Relaxed structures: Fd-3m C(100) on I4/mcm Ba3SiO5(001)

8 cells of C(100) on 1 of Ba3SiO5(001), with [010] along [100]; the film is strained by +1.9% and +1.9% in the plane and −0.4% along its normal. The learned potential PET-MAD placed the film on the substrate, for up to three pairs of terminations. DFT then relaxed up to 6 Å on each side of the interface, with the rest of the substrate held and the rest of the film rigid, and the same atoms of each slab alone.

The strained slab of Fd-3m C(100) alone (C128H16), relaxed in r2SCAN+rVV10:
144
Lattice="7.2517 0 0 0 7.2517 0 0 0 28" pbc="T T F"
C 2.13 5.935 6.949
C 3.102 6.908 6.949
C 0.316 0.492 6.953
C 1.287 1.466 6.953
C 5.754 2.307 6.953
C 6.726 3.28 6.953
C 3.939 4.123 6.954
C 4.915 5.093 6.953
C 2.542 0.908 7.616
C 6.314 1.054 7.617
C 0.728 2.72 7.616
C 4.5 2.869 7.615
C 6.169 4.535 7.617
C 2.684 4.682 7.617
C 4.354 6.346 7.616
C 0.876 6.491 7.616
C 5.331 0.076 8.41
C 3.522 1.889 8.411
C 1.706 3.701 8.413
C 7.144 5.517 8.414
C 1.706 0.077 8.679
C 7.145 1.89 8.68
C 5.334 3.701 8.679
C 3.52 5.514 8.68
C 4.426 0.981 9.356
C 2.613 2.793 9.356
C 0.801 4.61 9.356
C 6.237 6.423 9.357
C 0.799 0.982 9.51
C 6.239 2.795 9.511
C 4.427 4.607 9.51
C 2.614 6.422 9.508
C 3.529 0.084 10.325
C 7.136 0.066 10.325
C 1.715 1.896 10.324
C 5.323 1.879 10.325
C 3.51 3.692 10.324
C 7.155 3.711 10.324
C 1.699 5.506 10.324
C 5.341 5.523 10.325
C 2.614 0.983 11.21
C 6.24 0.983 11.21
C 0.801 2.796 11.21
C 4.427 2.796 11.21
C 2.614 4.609 11.21
C 6.24 4.609 11.21
C 0.801 6.421 11.21
C 4.427 6.421 11.21
C 1.708 0.076 12.096
C 5.334 0.076 12.096
C 3.521 1.889 12.096
C 7.147 1.889 12.096
C 1.708 3.702 12.096
C 5.334 3.702 12.096
C 3.521 5.515 12.096
C 7.147 5.515 12.096
C 0.801 0.983 12.983
C 4.427 0.983 12.983
C 2.614 2.796 12.983
C 6.24 2.796 12.983
C 0.801 4.609 12.983
C 4.427 4.609 12.983
C 2.614 6.421 12.983
C 6.24 6.421 12.983
C 3.521 0.076 13.869
C 7.147 0.076 13.869
C 1.708 1.889 13.869
C 5.334 1.889 13.869
C 3.521 3.702 13.869
C 7.147 3.702 13.869
C 1.708 5.515 13.869
C 5.334 5.515 13.869
C 2.614 0.983 14.755
C 6.24 0.983 14.755
C 0.801 2.796 14.755
C 4.427 2.796 14.755
C 2.614 4.609 14.755
C 6.24 4.609 14.755
C 0.801 6.421 14.755
C 4.427 6.421 14.755
C 1.708 0.076 15.642
C 5.334 0.076 15.642
C 3.521 1.889 15.642
C 7.147 1.889 15.642
C 1.708 3.702 15.642
C 5.334 3.702 15.642
C 3.521 5.515 15.642
C 7.147 5.515 15.642
C 0.801 0.983 16.524
C 4.427 0.983 16.524
C 2.614 2.796 16.524
C 6.24 2.796 16.524
C 0.801 4.609 16.524
C 4.427 4.609 16.524
C 2.614 6.421 16.524
C 6.24 6.421 16.524
C 3.521 0.076 17.408
C 7.147 0.076 17.408
C 1.708 1.889 17.408
C 5.334 1.889 17.408
C 3.521 3.702 17.408
C 7.147 3.702 17.408
C 1.708 5.515 17.408
C 5.334 5.515 17.408
C 2.613 0.981 18.288
C 6.239 0.981 18.288
C 0.8 2.794 18.288
C 4.426 2.794 18.288
C 2.613 4.607 18.288
C 6.239 4.607 18.288
C 0.8 6.42 18.288
C 4.426 6.42 18.288
C 1.704 0.072 19.184
C 5.33 0.072 19.184
C 3.517 1.885 19.184
C 7.143 1.885 19.184
C 1.704 3.698 19.184
C 5.33 3.698 19.184
C 3.517 5.511 19.184
C 7.143 5.511 19.184
C 0.906 1.087 20.015
C 4.532 1.087 20.015
C 2.719 2.9 20.015
C 6.345 2.9 20.015
C 0.906 4.713 20.015
C 4.532 4.713 20.015
C 2.719 6.526 20.015
C 6.345 6.526 20.015
H 1.616 1.798 20.281
H 5.242 1.798 20.281
H 3.429 3.611 20.281
H 7.055 3.611 20.281
H 1.616 5.424 20.281
H 5.242 5.424 20.281
H 3.429 7.237 20.281
H 7.055 7.237 20.281
H 0.612 0.788 21.021
H 4.238 0.788 21.021
H 2.425 2.601 21.021
H 6.051 2.601 21.021
H 0.612 4.414 21.021
H 4.238 4.414 21.021
H 2.425 6.227 21.021
H 6.051 6.227 21.021
